Relaxed structures from a DFT study of these cases:
- bulk wurtzite GaN; stress-free
- bulk NiAs-type MoN; stress-free
- a shorted capacitor of wurtzite GaN (0001) between N-ended MoN(0001) electrodes; 8 cation planes thick, NiAs-type MoN strained to fit the film, abrupt single-domain model

They can include metastable forms, forms that only their symmetry keeps from distorting, and reference structures, such as a clean host or a free molecule. Many lattices were held, and may come from another functional. Learned potentials proposed many of the starting structures, and made any amorphous part.

A periodic stack of film and electrode (24 Ga, 12 Mo and 40 N atoms), relaxed in r2SCAN+rVV10 with its third lattice vector free:
76
Lattice="0 5.5101 0 -4.7719 2.7551 0 -0.0118 -0.9135 30.5197" pbc="T T T"
Ga -1.591 2.752 0.148
Ga -3.182 5.508 0.168
N -4.771 2.758 1.756
N -1.59 2.758 2.035
N -3.18 5.513 2.05
Ga -1.549 0.901 2.615
Ga -3.218 3.652 2.615
Ga -0.001 3.723 2.614
N -1.569 0.913 4.544
N -3.196 3.666 4.544
N -4.77 6.452 4.543
Ga -4.769 2.758 5.241
Ga -1.588 2.76 5.196
Ga -3.178 5.514 5.194
N -1.583 2.757 7.128
N -3.174 5.511 7.127
N -4.765 2.756 7.158
Ga -1.587 0.923 7.805
Ga -3.169 3.677 7.806
Ga -4.763 6.425 7.805
N -1.585 0.909 9.732
N -3.172 3.664 9.732
N -4.764 6.416 9.732
Ga -4.764 2.744 10.396
Ga -1.583 2.744 10.401
Ga -3.173 5.499 10.401
N -4.765 2.737 12.324
N -1.582 2.739 12.327
N -3.172 5.493 12.327
Ga -1.582 0.902 12.994
Ga -3.175 3.654 12.994
Ga -4.762 6.41 12.995
N -1.586 0.912 14.92
N -3.183 3.657 14.92
N -4.761 6.412 14.921
Ga -4.776 2.737 15.588
Ga -1.587 2.752 15.587
Ga -3.167 5.491 15.587
N -0.016 -0.017 17.516
N -1.587 2.772 17.515
N -3.157 5.491 17.515
Ga -1.588 0.929 18.207
Ga -3.191 3.658 18.208
Ga -4.751 6.415 18.201
N -1.602 1.763 20.036
N -3.919 3.252 20.037
N -1.601 4.592 20.029
N -4.047 6.011 20.036
Mo -0.785 0.443 21.321
Mo -3.188 1.839 21.315
Mo -0.825 3.208 21.321
Mo -3.184 4.618 21.323
N -1.599 1.819 22.742
N -3.972 3.227 22.745
N -3.997 5.983 22.749
N -1.601 4.59 22.752
Mo -0.795 0.451 24.213
Mo -3.187 1.851 24.209
Mo -0.814 3.206 24.213
Mo -3.193 4.601 24.219
N -0.015 4.588 25.727
N -2.38 3.239 25.758
N -4.781 4.564 25.76
N -2.424 5.982 25.756
Mo -0.843 0.444 27.129
Mo -3.193 1.875 27.124
Mo -0.781 3.194 27.126
Mo -3.195 4.593 27.18
N -0.013 4.592 28.318
N -2.266 3.303 28.508
N -4.775 4.434 28.508
N -2.541 6.043 28.507
N -1.879 3.525 29.869
N -4.777 3.988 29.868
N -2.926 6.268 29.867
Ga -0.012 4.594 30.196
